Relaxed structures: I41/amd Sn(100) on Fm-3m GeTe(110)

4 cells of Sn(100) on 3 of GeTe(110), with [010] along [001]; the film is strained by +1.8% and −1.0% in the plane and −0.6% along its normal. The learned potential PET-MAD placed the film on the substrate, for up to three pairs of terminations. DFT then relaxed up to 6 Å on each side of the interface, with the rest of the substrate held and the rest of the film rigid, and the same atoms of each slab alone.

The strained slab of I41/amd Sn(100) alone (Sn32), relaxed in r2SCAN+rVV10:
32
Lattice="0 5.9447 0 -12.6107 0 0 0 0 21.6" pbc="T T F"
Sn -9.54 2.824 6.605
Sn -6.386 2.822 6.605
Sn -3.236 2.821 6.599
Sn -0.082 2.823 6.604
Sn -9.537 5.798 6.602
Sn -6.385 5.796 6.6
Sn -3.232 5.794 6.607
Sn -0.081 5.795 6.603
Sn -11.05 2.812 9.325
Sn -7.899 2.813 9.323
Sn -4.744 2.812 9.323
Sn -1.594 2.813 9.321
Sn -11.17 5.785 9.32
Sn -8.015 5.784 9.32
Sn -4.866 5.785 9.323
Sn -1.711 5.784 9.323
Sn -9.674 2.808 12.273
Sn -6.521 2.808 12.273
Sn -3.368 2.808 12.273
Sn -0.216 2.808 12.273
Sn -12.537 5.785 12.271
Sn -9.385 5.785 12.271
Sn -6.232 5.785 12.271
Sn -3.079 5.785 12.271
Sn -11.108 2.821 15.001
Sn -7.956 2.821 15.001
Sn -4.803 2.821 15.001
Sn -1.65 2.821 15.001
Sn -11.118 5.79 14.999
Sn -7.965 5.79 14.999
Sn -4.812 5.79 14.999
Sn -1.66 5.79 14.999
